Relaxed structures: Cu2ZnGeS4

In Cu2ZnGeS4, one Ge atom in 4 was replaced by Ti, W or Ir. All runs used one cell of 32 atoms, in which the atoms and the lattice relaxed.

Ti substituting for Ge in Cu2ZnGeS4 (I-4), 1 in 4, relaxed in r2SCAN:
{"group": "I-4", "cell": {"a": 7.515, "c": 21.085}, "sites": [["Cu", "4e", 0, 0, 0.2497], ["Cu", "4f", 0, 0.5, 0.0018], ["Cu", "8g", 0.2486, 0.7503, 0.875], ["Ge", "2a", 0, 0, 0], ["Ge", "2b", 0, 0, 0.5], ["Ge", "2d", 0, 0.5, 0.75], ["S", "8g", 0.0022, 0.2504, 0.1875], ["S", "8g", 0.0029, 0.7553, 0.4379], ["S", "8g", 0.0039, 0.2543, 0.6885], ["S", "8g", 0.0052, 0.7522, 0.9397], ["Ti", "2c", 0, 0.5, 0.25], ["Zn", "8g", 0.246, 0.2504, 0.8756]]}

Ti substituting for Ge in Cu2ZnGeS4 (I-4), 1 in 4, relaxed in PBEsol:
{"group": "I-4", "cell": {"a": 7.457, "c": 20.97}, "sites": [["Cu", "4e", 0, 0, 0.2499], ["Cu", "4f", 0, 0.5, 0.0016], ["Cu", "8g", 0.2489, 0.7501, 0.8749], ["Ge", "2a", 0, 0, 0], ["Ge", "2b", 0, 0, 0.5], ["Ge", "2d", 0, 0.5, 0.75], ["S", "8g", 0.0034, 0.2488, 0.1876], ["S", "8g", 0.004, 0.752, 0.4376], ["S", "8g", 0.0048, 0.2512, 0.6881], ["S", "8g", 0.0062, 0.7493, 0.9391], ["Ti", "2c", 0, 0.5, 0.25], ["Zn", "8g", 0.2463, 0.25, 0.8754]]}

Ti substituting for Ge in Cu2ZnGeS4 (I-4), 1 in 4, relaxed in HSE06:
{"group": "I-4", "cell": {"a": 7.583, "c": 21.16}, "sites": [["Cu", "4e", 0, 0, 0.25], ["Cu", "4f", 0, 0.5, 0.0018], ["Cu", "8g", 0.2487, 0.7504, 0.875], ["Ge", "2a", 0, 0, 0], ["Ge", "2b", 0, 0, 0.5], ["Ge", "2d", 0, 0.5, 0.75], ["S", "8g", 0.0003, 0.2546, 0.188], ["S", "8g", 0.0016, 0.7591, 0.4384], ["S", "8g", 0.0027, 0.2582, 0.689], ["S", "8g", 0.004, 0.7562, 0.9401], ["Ti", "2c", 0, 0.5, 0.25], ["Zn", "8g", 0.2462, 0.2513, 0.8758]]}

W substituting for Ge in Cu2ZnGeS4 (I-4), 1 in 4, spin-polarized, relaxed in r2SCAN:
{"group": "I-4", "cell": {"a": 7.514, "c": 21.111}, "sites": [["Cu", "4e", 0, 0, 0.2491], ["Cu", "4f", 0, 0.5, 0.0023], ["Cu", "8g", 0.2487, 0.7503, 0.875], ["Ge", "2a", 0, 0, 0], ["Ge", "2b", 0, 0, 0.5], ["Ge", "2d", 0, 0.5, 0.75], ["S", "8g", 0.0016, 0.2497, 0.187], ["S", "8g", 0.0028, 0.7555, 0.4378], ["S", "8g", 0.0041, 0.2539, 0.6887], ["S", "8g", 0.0062, 0.7518, 0.9399], ["W", "2c", 0, 0.5, 0.25], ["Zn", "8g", 0.2451, 0.2518, 0.876]]}

W substituting for Ge in Cu2ZnGeS4 (I-4), 1 in 4, spin-polarized, relaxed in PBEsol:
{"group": "I-4", "cell": {"a": 7.455, "c": 21.007}, "sites": [["Cu", "4e", 0, 0, 0.2491], ["Cu", "4f", 0, 0.5, 0.0019], ["Cu", "8g", 0.249, 0.75, 0.8749], ["Ge", "2a", 0, 0, 0], ["Ge", "2b", 0, 0, 0.5], ["Ge", "2d", 0, 0.5, 0.75], ["S", "8g", 0.0028, 0.2492, 0.1873], ["S", "8g", 0.004, 0.7519, 0.4374], ["S", "8g", 0.005, 0.2505, 0.6885], ["S", "8g", 0.0074, 0.7489, 0.9393], ["W", "2c", 0, 0.5, 0.25], ["Zn", "8g", 0.2455, 0.2517, 0.8759]]}

W substituting for Ge in Cu2ZnGeS4 (I-4), 1 in 4, spin-polarized, relaxed in HSE06:
{"group": "I-4", "cell": {"a": 7.585, "c": 21.198}, "sites": [["Cu", "4e", 0, 0, 0.2494], ["Cu", "4f", 0, 0.5, 0.0023], ["Cu", "8g", 0.2487, 0.7502, 0.8752], ["Ge", "2a", 0, 0, 0], ["Ge", "2b", 0, 0, 0.5], ["Ge", "2d", 0, 0.5, 0.75], ["S", "8g", 0.0001, 0.7473, 0.1872], ["S", "8g", 0.0014, 0.7595, 0.4383], ["S", "8g", 0.0028, 0.2579, 0.6891], ["S", "8g", 0.0048, 0.7557, 0.9405], ["W", "2c", 0, 0.5, 0.25], ["Zn", "8g", 0.2451, 0.2524, 0.8762]]}

Ir substituting for Ge in Cu2ZnGeS4 (I-4), 1 in 4, spin-polarized, relaxed in r2SCAN:
{"group": "I-4", "cell": {"a": 7.521, "c": 20.901}, "sites": [["Cu", "4e", 0, 0, 0.2477], ["Cu", "4f", 0, 0.5, 0.002], ["Cu", "8g", 0.2449, 0.2468, 0.1257], ["Ge", "2a", 0, 0, 0], ["Ge", "2b", 0, 0, 0.5], ["Ge", "2d", 0, 0.5, 0.75], ["Ir", "2c", 0, 0.5, 0.25], ["S", "8g", 0.0031, 0.7548, 0.4373], ["S", "8g", 0.0044, 0.254, 0.6885], ["S", "8g", 0.0046, 0.2498, 0.1896], ["S", "8g", 0.0047, 0.7524, 0.9393], ["Zn", "8g", 0.2465, 0.7535, 0.1262]]}

Ir substituting for Ge in Cu2ZnGeS4 (I-4), 1 in 4, spin-polarized, relaxed in PBEsol:
{"group": "I-4", "cell": {"a": 7.461, "c": 20.801}, "sites": [["Cu", "4e", 0, 0, 0.2479], ["Cu", "4f", 0, 0.5, 0.0018], ["Cu", "8g", 0.2466, 0.247, 0.1256], ["Ge", "2a", 0, 0, 0], ["Ge", "2b", 0, 0, 0.5], ["Ge", "2d", 0, 0.5, 0.75], ["Ir", "2c", 0, 0.5, 0.25], ["S", "8g", 0.0042, 0.7514, 0.4369], ["S", "8g", 0.0052, 0.2504, 0.6883], ["S", "8g", 0.0055, 0.7493, 0.9388], ["S", "8g", 0.0061, 0.2496, 0.1895], ["Zn", "8g", 0.2461, 0.7532, 0.1263]]}
